Relaxed structures: Mg6Si2N

In Mg6Si2N, every Mg atom was replaced by Cu, Sr or Cd. Each began in the structure of Mg6Si2N, and the atoms and the lattice relaxed within its symmetry.

Mg6Si2N (Fm-3m), relaxed in r2SCAN-L (VASP):
{"group": "Fm-3m", "cell": {"a": 8.402}, "sites": [["Mg", "24e", 0, 0, 0.2475], ["N", "4a", 0, 0, 0], ["Si", "8c", 0.25, 0.25, 0.25]]}

Cu6Si2N (Fm-3m), relaxed in PBEsol (VASP):
{"group": "Fm-3m", "cell": {"a": 7.482}, "sites": [["Cu", "24e", 0, 0, 0.2629], ["N", "4a", 0, 0, 0], ["Si", "8c", 0.25, 0.25, 0.25]]}

Cu6Si2N (Fm-3m), relaxed in r2SCAN-L (VASP):
{"group": "Fm-3m", "cell": {"a": 7.563}, "sites": [["Cu", "24e", 0, 0, 0.2631], ["N", "4a", 0, 0, 0], ["Si", "8c", 0.25, 0.25, 0.25]]}

Sr6Si2N (Fm-3m), unstable to distortion according to a learned potential, relaxed in PBEsol (VASP):
{"group": "Fm-3m", "cell": {"a": 10.193}, "sites": [["N", "4a", 0, 0, 0], ["Si", "8c", 0.25, 0.25, 0.25], ["Sr", "24e", 0, 0, 0.2426]]}

Sr6Si2N (Fm-3m), unstable to distortion according to a learned potential, relaxed in r2SCAN-L (VASP):
{"group": "Fm-3m", "cell": {"a": 10.283}, "sites": [["N", "4a", 0, 0, 0], ["Si", "8c", 0.25, 0.25, 0.25], ["Sr", "24e", 0, 0, 0.2424]]}

Cd6Si2N (Fm-3m), unstable to distortion according to a learned potential, relaxed in PBEsol (VASP):
{"group": "Fm-3m", "cell": {"a": 8.775}, "sites": [["Cd", "24e", 0, 0, 0.262], ["N", "4a", 0, 0, 0], ["Si", "8c", 0.25, 0.25, 0.25]]}

Cd6Si2N (Fm-3m), unstable to distortion according to a learned potential, relaxed in r2SCAN-L (VASP):
{"group": "Fm-3m", "cell": {"a": 8.904}, "sites": [["Cd", "24e", 0, 0, 0.261], ["N", "4a", 0, 0, 0], ["Si", "8c", 0.25, 0.25, 0.25]]}

Cd6Si2N (Fm-3m), held on the lattice of Mg6Si2N, relaxed in r2SCAN (VASP):
{"group": "Fm-3m", "cell": {"a": 8.445}, "sites": [["Cd", "24e", 0, 0, 0.2634], ["N", "4a", 0, 0, 0], ["Si", "8c", 0.25, 0.25, 0.25]]}

Cd6Si2N (Fm-3m), held on the lattice of Mg6Si2N, relaxed in PBEsol (VASP):
{"group": "Fm-3m", "cell": {"a": 8.445}, "sites": [["Cd", "24e", 0, 0, 0.2634], ["N", "4a", 0, 0, 0], ["Si", "8c", 0.25, 0.25, 0.25]]}

Cd6Si2N (Fm-3m), held on the lattice of Mg6Si2N, relaxed in r2SCAN-L (VASP):
{"group": "Fm-3m", "cell": {"a": 8.403}, "sites": [["Cd", "24e", 0, 0, 0.2633], ["N", "4a", 0, 0, 0], ["Si", "8c", 0.25, 0.25, 0.25]]}
